Relaxed structures: HfSe2 on MgPSe3

In the stack, the two sheets are strained by up to about 3% to share a cell.

The stack (Hf13Mg8P8Se50), relaxed in r2SCAN+rVV10:
79
Lattice="13.1604 0 0 -6.5802 11.3972 0 0 0 24.1204" pbc="T T F"
Se 1.039 1.945 7.024
Se 7.619 1.945 7.024
Se -2.125 3.825 7.023
Se 4.455 3.826 7.024
Se 1.086 5.625 7.024
Se 7.667 5.626 7.023
Se -2.252 7.644 7.024
Se 4.33 7.643 7.022
Se -5.416 9.525 7.023
Se 1.166 9.526 7.024
Se -2.204 11.325 7.022
Se 4.376 11.324 7.024
P -0.001 3.798 7.611
P 6.581 3.8 7.612
P -3.291 9.499 7.609
P 3.291 9.497 7.61
Mg 3.292 1.899 8.662
Mg 9.872 1.902 8.663
Mg 0.001 7.598 8.66
Mg 6.579 7.598 8.663
Mg -0.001 -0.001 8.785
Mg 6.579 0 8.785
Mg 3.29 5.698 8.785
Mg 9.87 5.697 8.785
P -0.002 3.797 9.823
P 6.582 3.8 9.822
P -3.293 9.502 9.819
P 3.293 9.496 9.82
Se -1.089 1.97 10.417
Se 5.496 1.975 10.416
Se 2.122 3.772 10.419
Se 8.707 3.77 10.417
Se -1.046 5.653 10.402
Se 5.544 5.654 10.417
Se -4.38 7.677 10.414
Se 2.201 7.664 10.398
Se -1.163 9.472 10.395
Se 5.417 9.464 10.413
Se 2.257 11.348 10.415
Se -4.325 11.361 10.411
Se 7.898 0.466 13.962
Se 4.356 1.336 13.959
Se 0.817 2.215 13.953
Se 10.434 3.094 13.953
Se 6.889 3.969 13.955
Se 3.349 4.847 13.956
Se -0.19 5.723 13.966
Se -3.737 6.595 13.96
Se 5.878 7.477 13.955
Se 2.335 8.358 13.969
Se -1.208 9.227 13.974
Se -4.753 10.101 13.959
Se 4.864 10.987 13.955
Hf 0.31 0.17 15.557
Hf 9.926 1.048 15.558
Hf 6.382 1.924 15.561
Hf 2.84 2.801 15.558
Hf -0.702 3.676 15.559
Hf 8.916 4.552 15.56
Hf 5.372 5.431 15.56
Hf 1.83 6.307 15.562
Hf -1.714 7.182 15.564
Hf 7.903 8.059 15.56
Hf 4.361 8.939 15.561
Hf 0.816 9.815 15.565
Hf -2.728 10.69 15.563
Se 2.333 0.755 17.161
Se 11.952 1.631 17.161
Se 8.409 2.51 17.161
Se 4.865 3.385 17.161
Se 1.323 4.258 17.161
Se -2.22 5.135 17.162
Se 7.397 6.014 17.16
Se 3.855 6.892 17.163
Se 0.311 7.767 17.165
Se -3.235 8.643 17.163
Se 6.384 9.523 17.161
Se 2.841 10.402 17.162
Se -0.703 11.277 17.164
